Relaxed structures from a DFT study of these cases:
- O in place of one Co atom in the top plane of the ferromagnetic Co(0001) surface
- O in place of one Co atom 1.9 Å below the ferromagnetic Co(0001) surface
- O in place of one Co atom 4.0 Å below the ferromagnetic Co(0001) surface

They can include metastable forms, forms that only their symmetry keeps from distorting, and reference structures, such as a clean host or a free molecule. Many lattices were held, and may come from another functional. Learned potentials proposed many of the starting structures, and made any amorphous part.

A slab (53 Co and 1 O atoms, net moment 85.2 μB), relaxed in rev-vdW-DF2 with the first 18 atoms held:
54
Lattice="7.4199 0 0 -3.7099 6.4258 0 0 0 23.5" pbc="T T F"
Co 0 1.428 5.5
Co 2.473 1.428 5.5
Co 4.947 1.428 5.5
Co -1.237 3.57 5.5
Co 1.237 3.57 5.5
Co 3.71 3.57 5.5
Co -2.473 5.712 5.5
Co 0 5.712 5.5
Co 2.473 5.712 5.5
Co 1.237 0.714 7.497
Co 3.71 0.714 7.497
Co 6.183 0.714 7.497
Co 0 2.856 7.497
Co 2.473 2.856 7.497
Co 4.947 2.856 7.497
Co -1.237 4.998 7.497
Co 1.237 4.998 7.497
Co 3.71 4.998 7.497
Co -0.001 1.428 9.517
Co 2.476 1.424 9.514
Co 4.944 1.427 9.52
Co -1.236 3.57 9.513
Co 1.234 3.574 9.514
Co 3.713 3.572 9.512
Co -2.473 5.712 9.513
Co 0.003 5.714 9.517
Co 2.471 5.711 9.52
Co 1.231 0.712 11.501
Co 3.713 0.708 11.518
Co 6.181 0.713 11.496
Co -0.004 2.852 11.501
Co 2.47 2.854 11.474
Co 4.954 2.85 11.503
Co -1.231 5.001 11.481
Co 1.233 5.004 11.519
Co 3.709 5.008 11.503
Co -0.014 1.42 13.512
Co 2.472 1.426 13.487
Co 4.947 1.421 13.543
Co -1.232 3.599 13.507
Co 1.234 3.57 13.487
Co 3.708 3.569 13.46
Co -2.445 5.701 13.507
Co 2.468 5.716 13.543
Co -0.022 5.699 13.582
Co 1.231 0.725 15.407
Co 0.006 2.846 15.407
Co 2.494 2.868 15.398
Co 4.97 2.914 15.395
Co 3.771 4.99 15.395
Co 3.671 0.789 15.533
Co 1.282 4.927 15.533
Co 6.21 0.73 15.592
O 1.144 6.373 16.657

A slab (53 Co and 1 O atoms, net moment 85.4 μB), relaxed in rev-vdW-DF2 with the first 18 atoms held:
54
Lattice="7.4199 0 0 -3.7099 6.4258 0 0 0 23.5" pbc="T T F"
Co 0 1.428 5.5
Co 2.473 1.428 5.5
Co 4.947 1.428 5.5
Co -1.237 3.57 5.5
Co 1.237 3.57 5.5
Co 3.71 3.57 5.5
Co -2.473 5.712 5.5
Co 0 5.712 5.5
Co 2.473 5.712 5.5
Co 1.237 0.714 7.497
Co 3.71 0.714 7.497
Co 6.183 0.714 7.497
Co 0 2.856 7.497
Co 2.473 2.856 7.497
Co 4.947 2.856 7.497
Co -1.237 4.998 7.497
Co 1.237 4.998 7.497
Co 3.71 4.998 7.497
Co 0 1.424 9.516
Co 2.474 1.424 9.514
Co 4.947 1.43 9.523
Co -1.233 3.568 9.514
Co 1.237 3.569 9.517
Co 3.712 3.565 9.513
Co -2.476 5.705 9.517
Co -0.002 5.717 9.515
Co 2.469 5.713 9.514
Co 1.241 0.703 11.495
Co 3.723 0.717 11.518
Co 6.184 0.716 11.504
Co 0 2.845 11.506
Co 2.476 2.849 11.494
Co 4.955 2.865 11.503
Co -1.232 4.994 11.488
Co 1.223 5 11.498
Co 3.688 4.992 11.492
Co -2.497 5.675 13.445
Co 0.031 1.391 13.527
Co 2.466 1.418 13.517
Co 4.973 1.485 13.533
Co -1.185 3.594 13.531
Co 1.241 3.573 13.492
Co 3.71 3.572 13.522
Co -0.04 5.748 13.538
Co 2.427 5.727 13.51
Co 0.105 2.699 15.437
Co 2.467 2.805 15.429
Co 1.082 4.982 15.434
Co 1.447 0.364 15.499
Co 6.182 0.746 15.456
Co 3.839 0.857 15.453
Co 5.098 3.176 15.537
Co 3.442 4.977 15.5
O -2.318 4.996 16.226

A slab (53 Co and 1 O atoms, net moment 85.2 μB), relaxed in rev-vdW-DF2 with the first 18 atoms held:
54
Lattice="7.4199 0 0 -3.7099 6.4258 0 0 0 23.5" pbc="T T F"
Co 0 1.428 5.5
Co 2.473 1.428 5.5
Co 4.947 1.428 5.5
Co -1.237 3.57 5.5
Co 1.237 3.57 5.5
Co 3.71 3.57 5.5
Co -2.473 5.712 5.5
Co 0 5.712 5.5
Co 2.473 5.712 5.5
Co 1.237 0.714 7.497
Co 3.71 0.714 7.497
Co 6.183 0.714 7.497
Co 0 2.856 7.497
Co 2.473 2.856 7.497
Co 4.947 2.856 7.497
Co -1.237 4.998 7.497
Co 1.237 4.998 7.497
Co 3.71 4.998 7.497
Co 0 1.428 9.492
Co 2.472 1.421 9.521
Co 4.952 1.423 9.522
Co -1.236 3.569 9.522
Co 1.23 3.572 9.521
Co 3.709 3.569 9.508
Co -2.474 5.713 9.522
Co -0.001 5.711 9.507
Co 2.471 5.72 9.522
Co 1.215 0.714 11.497
Co 3.72 0.706 11.498
Co 6.208 0.729 11.528
Co -0.011 2.837 11.497
Co 2.466 2.852 11.483
Co 4.943 2.85 11.494
Co -1.234 5 11.486
Co 1.235 5.011 11.498
Co 3.703 4.998 11.494
Co 2.53 1.37 13.458
Co 4.977 1.417 13.528
Co -1.283 3.587 13.495
Co 1.215 3.648 13.458
Co 3.699 3.564 13.49
Co -2.482 5.664 13.495
Co -0.003 5.711 13.538
Co 2.478 5.744 13.528
O 1.057 2.039 14.507
Co 1.185 0.513 15.542
Co 3.704 0.68 15.512
Co 6.107 0.67 15.521
Co -0.201 2.912 15.542
Co 2.509 2.877 15.485
Co 4.89 2.852 15.466
Co -1.27 4.979 15.488
Co 1.204 5.01 15.512
Co 3.678 4.952 15.466

A slab (53 Co and 1 O atoms, net moment 84.7 μB), relaxed in rev-vdW-DF2 with the first 18 atoms held:
54
Lattice="7.4199 0 0 -3.7099 6.4258 0 0 0 23.5" pbc="T T F"
Co 0 1.428 5.5
Co 2.473 1.428 5.5
Co 4.947 1.428 5.5
Co -1.237 3.57 5.5
Co 1.237 3.57 5.5
Co 3.71 3.57 5.5
Co -2.473 5.712 5.5
Co 0 5.712 5.5
Co 2.473 5.712 5.5
Co 1.237 0.714 7.497
Co 3.71 0.714 7.497
Co 6.183 0.714 7.497
Co 0 2.856 7.497
Co 2.473 2.856 7.497
Co 4.947 2.856 7.497
Co -1.237 4.998 7.497
Co 1.237 4.998 7.497
Co 3.71 4.998 7.497
Co 0 1.428 9.502
Co 2.468 1.424 9.525
Co 4.952 1.424 9.525
Co -1.23 3.567 9.525
Co 1.23 3.567 9.525
Co 3.71 3.57 9.509
Co -2.473 5.718 9.525
Co 0 5.712 9.513
Co 2.473 5.718 9.525
Co 1.219 0.723 11.517
Co 3.71 0.713 11.488
Co 6.201 0.723 11.517
Co 0 2.836 11.517
Co 2.472 2.854 11.489
Co 4.948 2.854 11.489
Co -1.237 4.997 11.488
Co 1.237 4.997 11.488
Co 3.71 4.999 11.489
Co 2.46 1.421 13.505
Co 4.96 1.421 13.505
Co -1.225 3.561 13.506
Co 1.225 3.561 13.506
Co 3.71 3.569 13.484
Co -2.475 5.725 13.506
Co 0 5.711 13.497
Co 2.475 5.725 13.506
Co 3.71 0.702 15.441
Co 2.499 2.869 15.417
Co 4.921 2.869 15.417
Co -1.228 5.002 15.441
Co 1.228 5.002 15.441
Co 3.71 4.966 15.417
Co 1.312 0.669 15.492
Co 6.108 0.669 15.492
Co 0 2.941 15.492
O 0 1.426 16.525

A slab (53 Co and 1 O atoms, net moment 85.3 μB), relaxed in rev-vdW-DF2 with the first 18 atoms held:
54
Lattice="7.4199 0 0 -3.7099 6.4258 0 0 0 23.5" pbc="T T F"
Co 0 1.428 5.5
Co 2.473 1.428 5.5
Co 4.947 1.428 5.5
Co -1.237 3.57 5.5
Co 1.237 3.57 5.5
Co 3.71 3.57 5.5
Co -2.473 5.712 5.5
Co 0 5.712 5.5
Co 2.473 5.712 5.5
Co 1.237 0.714 7.497
Co 3.71 0.714 7.497
Co 6.183 0.714 7.497
Co 0 2.856 7.497
Co 2.473 2.856 7.497
Co 4.947 2.856 7.497
Co -1.237 4.998 7.497
Co 1.237 4.998 7.497
Co 3.71 4.998 7.497
Co 0 1.428 9.511
Co 2.463 1.432 9.509
Co 4.948 1.429 9.507
Co -1.247 3.557 9.502
Co 1.235 3.559 9.509
Co 3.718 3.574 9.519
Co -2.49 5.71 9.502
Co -0.025 5.697 9.538
Co 2.475 5.713 9.507
Co 1.236 0.73 11.492
Co 6.205 0.727 11.491
Co 3.748 0.804 11.494
Co 0.013 2.848 11.493
Co 2.493 2.868 11.491
Co 4.982 2.892 11.489
Co 1.333 4.987 11.494
Co 3.759 5.011 11.489
O -0.512 5.417 11.512
Co -0.014 1.42 13.531
Co 2.45 1.429 13.523
Co 4.942 1.423 13.523
Co -1.256 3.543 13.536
Co 1.226 3.55 13.523
Co 3.71 3.57 13.515
Co -2.506 5.709 13.536
Co -0.043 5.687 13.484
Co 2.467 5.711 13.523
Co 3.699 0.697 15.437
Co 1.216 4.997 15.437
Co 1.227 0.709 15.472
Co 6.172 0.708 15.471
Co 4.934 2.849 15.466
Co -0.009 2.851 15.472
Co 2.467 2.852 15.47
Co -1.245 4.993 15.461
Co 3.698 4.991 15.466

A slab (53 Co and 1 O atoms, net moment 85.7 μB), relaxed in rev-vdW-DF2 with the first 18 atoms held:
54
Lattice="7.4199 0 0 -3.7099 6.4258 0 0 0 23.5" pbc="T T F"
Co 0 1.428 5.5
Co 2.473 1.428 5.5
Co 4.947 1.428 5.5
Co -1.237 3.57 5.5
Co 1.237 3.57 5.5
Co 3.71 3.57 5.5
Co -2.473 5.712 5.5
Co 0 5.712 5.5
Co 2.473 5.712 5.5
Co 1.237 0.714 7.497
Co 3.71 0.714 7.497
Co 6.183 0.714 7.497
Co 0 2.856 7.497
Co 2.473 2.856 7.497
Co 4.947 2.856 7.497
Co -1.237 4.998 7.497
Co 1.237 4.998 7.497
Co 3.71 4.998 7.497
Co 0.004 1.411 9.507
Co 2.471 1.425 9.521
Co 4.948 1.427 9.51
Co -1.246 3.58 9.508
Co 1.237 3.57 9.503
Co 3.712 3.574 9.521
Co -0.013 5.716 9.508
Co 2.49 5.717 9.507
Co -2.442 5.694 9.556
Co -0.017 2.775 11.448
Co 1.298 5.054 11.448
Co 1.236 0.69 11.51
Co 6.171 0.721 11.503
Co 3.704 0.76 11.491
Co 4.904 2.838 11.491
Co 2.465 2.861 11.491
Co 3.73 5.01 11.51
O -0.244 4.425 12.345
Co 2.405 1.468 13.544
Co 1.197 3.593 13.538
Co 3.641 3.609 13.544
Co -0.061 1.44 13.557
Co 4.885 1.464 13.559
Co -1.375 3.564 13.595
Co -2.56 5.762 13.569
Co -0.064 5.835 13.595
Co 2.432 5.759 13.557
Co 1.174 0.755 15.506
Co 3.64 0.769 15.52
Co 6.12 0.751 15.507
Co -0.072 2.888 15.5
Co 2.396 2.9 15.491
Co 4.864 2.889 15.52
Co -1.311 5.041 15.523
Co 1.173 5.044 15.5
Co 3.643 5.032 15.506
